Relaxed structures from a DFT study of Ru(CH2CCH2) adsorbed on Ru(0001)

They can include metastable forms and reference structures, such as a clean host or a free molecule. Learned potentials proposed many of the starting structures, and made any amorphous part.

A slab (C3H4Ru65), relaxed in rev-vdW-DF2 with the first 32 atoms held:
72
Lattice="10.8425 0 0 -5.4212 9.3898 0 0 0 25" pbc="T T F"
Ru 0 1.565 6
Ru 2.711 1.565 6
Ru 5.421 1.565 6
Ru 8.132 1.565 6
Ru -1.355 3.912 6
Ru 1.355 3.912 6
Ru 4.066 3.912 6
Ru 6.777 3.912 6
Ru -2.711 6.26 6
Ru 0 6.26 6
Ru 2.711 6.26 6
Ru 5.421 6.26 6
Ru -4.066 8.607 6
Ru -1.355 8.607 6
Ru 1.355 8.607 6
Ru 4.066 8.607 6
Ru 1.355 0.783 8.138
Ru 4.066 0.783 8.138
Ru 6.777 0.783 8.138
Ru 9.487 0.783 8.138
Ru 0 3.13 8.138
Ru 2.711 3.13 8.138
Ru 5.421 3.13 8.138
Ru 8.132 3.13 8.138
Ru -1.355 5.477 8.138
Ru 1.355 5.477 8.138
Ru 4.066 5.477 8.138
Ru 6.777 5.477 8.138
Ru -2.711 7.825 8.138
Ru 0 7.825 8.138
Ru 2.711 7.825 8.138
Ru 5.421 7.825 8.138
Ru 8.149 1.556 10.25
Ru 0.008 6.252 10.249
Ru 0.01 1.561 10.271
Ru 2.712 1.558 10.279
Ru 5.415 1.566 10.26
Ru -1.349 3.912 10.264
Ru 1.363 3.899 10.275
Ru 4.07 3.91 10.273
Ru 6.784 3.907 10.268
Ru -2.704 6.257 10.264
Ru 2.71 6.265 10.273
Ru 5.433 6.25 10.263
Ru -4.055 8.608 10.272
Ru -1.338 8.595 10.281
Ru 1.349 8.608 10.251
Ru 4.061 8.598 10.273
Ru 1.378 0.778 12.327
Ru 0.008 3.146 12.324
Ru 2.717 3.124 12.329
Ru 5.428 3.127 12.329
Ru 8.113 3.136 12.319
Ru 1.345 5.43 12.328
Ru 4.052 5.45 12.317
Ru -1.34 5.5 12.334
Ru 6.803 5.46 12.323
Ru -2.687 7.819 12.337
Ru 4.052 0.77 12.354
Ru 9.506 0.808 12.385
Ru 6.762 0.928 12.377
Ru -0.062 7.756 12.393
Ru 2.781 7.776 12.418
Ru 5.437 7.792 12.351
C 3.965 7.575 14.236
Ru 1.184 8.857 14.202
H 5.096 7.739 14.35
C 3.205 8.814 14.371
C 9.304 0.682 14.574
H 3.68 6.689 14.816
H 8.706 1.542 14.892
H 10.281 0.625 15.077

A slab (C3H4Ru65), relaxed in rev-vdW-DF2 with the first 32 atoms held:
72
Lattice="10.8425 0 0 -5.4212 9.3898 0 0 0 25" pbc="T T F"
Ru 0 1.565 6
Ru 2.711 1.565 6
Ru 5.421 1.565 6
Ru 8.132 1.565 6
Ru -1.355 3.912 6
Ru 1.355 3.912 6
Ru 4.066 3.912 6
Ru 6.777 3.912 6
Ru -2.711 6.26 6
Ru 0 6.26 6
Ru 2.711 6.26 6
Ru 5.421 6.26 6
Ru -4.066 8.607 6
Ru -1.355 8.607 6
Ru 1.355 8.607 6
Ru 4.066 8.607 6
Ru 1.355 0.783 8.138
Ru 4.066 0.783 8.138
Ru 6.777 0.783 8.138
Ru 9.487 0.783 8.138
Ru 0 3.13 8.138
Ru 2.711 3.13 8.138
Ru 5.421 3.13 8.138
Ru 8.132 3.13 8.138
Ru -1.355 5.477 8.138
Ru 1.355 5.477 8.138
Ru 4.066 5.477 8.138
Ru 6.777 5.477 8.138
Ru -2.711 7.825 8.138
Ru 0 7.825 8.138
Ru 2.711 7.825 8.138
Ru 5.421 7.825 8.138
Ru 0.011 1.559 10.279
Ru 2.716 1.563 10.269
Ru 5.417 1.556 10.253
Ru 8.148 1.565 10.257
Ru -1.346 3.912 10.273
Ru 1.36 3.899 10.274
Ru 4.073 3.913 10.265
Ru 6.778 3.907 10.269
Ru -2.711 6.253 10.265
Ru 0.009 6.266 10.267
Ru 2.715 6.252 10.252
Ru 5.426 6.256 10.263
Ru -4.064 8.607 10.271
Ru -1.343 8.595 10.27
Ru 1.373 8.61 10.254
Ru 4.06 8.599 10.285
Ru 1.339 0.78 12.326
Ru 0 3.123 12.329
Ru 5.446 3.139 12.322
Ru 8.131 3.13 12.327
Ru 2.708 3.151 12.324
Ru 1.367 5.433 12.324
Ru -1.343 5.453 12.318
Ru 4.05 5.5 12.335
Ru 6.759 5.46 12.323
Ru 5.403 7.824 12.336
Ru 4.054 0.805 12.382
Ru 9.509 0.779 12.355
Ru 6.802 0.928 12.378
Ru -2.725 7.789 12.358
Ru -0.067 7.776 12.421
Ru 2.771 7.76 12.389
C -1.26 7.587 14.237
Ru 1.534 8.855 14.204
H -2.391 7.76 14.35
C -0.489 8.821 14.361
C 4.265 0.696 14.568
H -0.982 6.703 14.823
H 4.874 1.552 14.876
H 3.295 0.648 15.084

A slab (C3H4Ru65), relaxed in rev-vdW-DF2 with the first 32 atoms held:
72
Lattice="10.8425 0 0 -5.4212 9.3898 0 0 0 25" pbc="T T F"
Ru 0 1.565 6
Ru 2.711 1.565 6
Ru 5.421 1.565 6
Ru 8.132 1.565 6
Ru -1.355 3.912 6
Ru 1.355 3.912 6
Ru 4.066 3.912 6
Ru 6.777 3.912 6
Ru -2.711 6.26 6
Ru 0 6.26 6
Ru 2.711 6.26 6
Ru 5.421 6.26 6
Ru -4.066 8.607 6
Ru -1.355 8.607 6
Ru 1.355 8.607 6
Ru 4.066 8.607 6
Ru 1.355 0.783 8.138
Ru 4.066 0.783 8.138
Ru 6.777 0.783 8.138
Ru 9.487 0.783 8.138
Ru 0 3.13 8.138
Ru 2.711 3.13 8.138
Ru 5.421 3.13 8.138
Ru 8.132 3.13 8.138
Ru -1.355 5.477 8.138
Ru 1.355 5.477 8.138
Ru 4.066 5.477 8.138
Ru 6.777 5.477 8.138
Ru -2.711 7.825 8.138
Ru 0 7.825 8.138
Ru 2.711 7.825 8.138
Ru 5.421 7.825 8.138
Ru 1.364 3.897 10.239
Ru 4.081 8.603 10.249
Ru 0.007 1.558 10.258
Ru 2.716 1.562 10.273
Ru 5.428 1.565 10.278
Ru 8.139 1.561 10.265
Ru -1.35 3.904 10.27
Ru 4.061 3.921 10.272
Ru 6.784 3.905 10.278
Ru -2.703 6.251 10.272
Ru 0.002 6.259 10.266
Ru 2.704 6.263 10.258
Ru 5.432 6.258 10.259
Ru -4.048 8.607 10.27
Ru -1.343 8.595 10.279
Ru 1.367 8.598 10.272
Ru 4.073 0.731 12.318
Ru 1.353 0.783 12.327
Ru 6.798 0.769 12.334
Ru 9.485 0.773 12.331
Ru 0.005 3.119 12.329
Ru 8.147 3.121 12.33
Ru -1.354 5.465 12.335
Ru 6.794 5.49 12.327
Ru -2.706 7.807 12.329
Ru 5.451 7.849 12.32
Ru 2.726 3.095 12.398
Ru 5.401 3.117 12.366
Ru 1.223 5.369 12.384
Ru 4.147 5.495 12.401
Ru 0.025 7.817 12.362
Ru 2.732 7.962 12.391
C 3.892 3.406 14.203
Ru 2.437 6.36 14.168
H 4.958 2.936 14.282
C 4.046 4.869 14.324
H 3.37 2.856 15.009
C 3.995 5.66 15.492
H 4.599 6.571 15.58
H 3.707 5.189 16.443

A slab (C3H4Ru65), relaxed in rev-vdW-DF2 with the first 32 atoms held:
72
Lattice="10.8425 0 0 -5.4212 9.3898 0 0 0 25" pbc="T T F"
Ru 0 1.565 6
Ru 2.711 1.565 6
Ru 5.421 1.565 6
Ru 8.132 1.565 6
Ru -1.355 3.912 6
Ru 1.355 3.912 6
Ru 4.066 3.912 6
Ru 6.777 3.912 6
Ru -2.711 6.26 6
Ru 0 6.26 6
Ru 2.711 6.26 6
Ru 5.421 6.26 6
Ru -4.066 8.607 6
Ru -1.355 8.607 6
Ru 1.355 8.607 6
Ru 4.066 8.607 6
Ru 1.355 0.783 8.138
Ru 4.066 0.783 8.138
Ru 6.777 0.783 8.138
Ru 9.487 0.783 8.138
Ru 0 3.13 8.138
Ru 2.711 3.13 8.138
Ru 5.421 3.13 8.138
Ru 8.132 3.13 8.138
Ru -1.355 5.477 8.138
Ru 1.355 5.477 8.138
Ru 4.066 5.477 8.138
Ru 6.777 5.477 8.138
Ru -2.711 7.825 8.138
Ru 0 7.825 8.138
Ru 2.711 7.825 8.138
Ru 5.421 7.825 8.138
Ru -2.705 6.245 10.248
Ru 1.378 8.608 10.242
Ru 0.004 1.559 10.275
Ru 2.724 1.555 10.275
Ru 5.431 1.561 10.256
Ru 8.147 1.569 10.271
Ru -1.35 3.909 10.275
Ru 1.359 3.913 10.275
Ru 4.071 3.907 10.262
Ru 6.778 3.911 10.262
Ru -0.005 6.262 10.267
Ru 2.72 6.251 10.271
Ru 5.428 6.256 10.264
Ru -4.06 8.606 10.266
Ru -1.367 8.607 10.265
Ru 4.072 8.601 10.275
Ru 6.81 0.813 12.318
Ru 9.502 0.782 12.328
Ru 0.006 3.088 12.321
Ru 2.726 3.126 12.332
Ru 5.405 3.114 12.332
Ru 8.127 3.137 12.321
Ru 4.085 5.462 12.322
Ru 6.769 5.479 12.33
Ru 2.714 7.823 12.348
Ru 5.423 7.817 12.331
Ru 1.354 0.788 12.354
Ru 4.073 0.916 12.409
Ru -1.332 5.449 12.392
Ru 1.315 5.456 12.357
Ru -2.845 7.729 12.404
Ru 0.077 7.843 12.366
Ru -1.658 8.66 14.176
C -0.094 5.973 14.291
C 1.204 8.146 14.317
C -0.058 7.435 14.419
H 2.138 7.557 14.513
H 0.839 5.447 14.616
H -0.954 5.437 14.736
H 1.266 9.164 14.721

A slab (C3H4Ru65), relaxed in rev-vdW-DF2 with the first 32 atoms held:
72
Lattice="10.8425 0 0 -5.4212 9.3898 0 0 0 25" pbc="T T F"
Ru 0 1.565 6
Ru 2.711 1.565 6
Ru 5.421 1.565 6
Ru 8.132 1.565 6
Ru -1.355 3.912 6
Ru 1.355 3.912 6
Ru 4.066 3.912 6
Ru 6.777 3.912 6
Ru -2.711 6.26 6
Ru 0 6.26 6
Ru 2.711 6.26 6
Ru 5.421 6.26 6
Ru -4.066 8.607 6
Ru -1.355 8.607 6
Ru 1.355 8.607 6
Ru 4.066 8.607 6
Ru 1.355 0.783 8.138
Ru 4.066 0.783 8.138
Ru 6.777 0.783 8.138
Ru 9.487 0.783 8.138
Ru 0 3.13 8.138
Ru 2.711 3.13 8.138
Ru 5.421 3.13 8.138
Ru 8.132 3.13 8.138
Ru -1.355 5.477 8.138
Ru 1.355 5.477 8.138
Ru 4.066 5.477 8.138
Ru 6.777 5.477 8.138
Ru -2.711 7.825 8.138
Ru 0 7.825 8.138
Ru 2.711 7.825 8.138
Ru 5.421 7.825 8.138
Ru 0.009 1.549 10.245
Ru 6.78 3.906 10.24
Ru 2.716 1.558 10.261
Ru 5.429 1.571 10.271
Ru 8.139 1.574 10.271
Ru -1.347 3.908 10.273
Ru 1.357 3.911 10.27
Ru 4.079 3.907 10.278
Ru -2.715 6.262 10.259
Ru 0.001 6.254 10.271
Ru 2.716 6.256 10.274
Ru 5.417 6.266 10.267
Ru -4.058 8.606 10.26
Ru -1.352 8.606 10.268
Ru 1.363 8.607 10.274
Ru 4.073 8.595 10.276
Ru 9.495 0.748 12.319
Ru 1.355 0.789 12.331
Ru 4.075 0.788 12.323
Ru 6.789 0.765 12.327
Ru 2.717 3.122 12.33
Ru 4.032 5.491 12.323
Ru -2.697 7.826 12.33
Ru -0.008 7.833 12.334
Ru 2.71 7.827 12.33
Ru 5.433 7.828 12.324
Ru 0.133 3.042 12.376
Ru 5.415 3.116 12.368
Ru 8.105 3.075 12.45
Ru 1.353 5.471 12.363
Ru 6.765 5.513 12.354
Ru -1.354 5.649 12.393
C 6.848 4.02 14.089
Ru -0.881 4.123 14.222
H 6.823 5.144 14.323
C 8.071 3.322 14.455
H 5.912 3.556 14.504
C 8.771 2.935 15.608
H 9.296 1.975 15.654
H 8.491 3.373 16.574
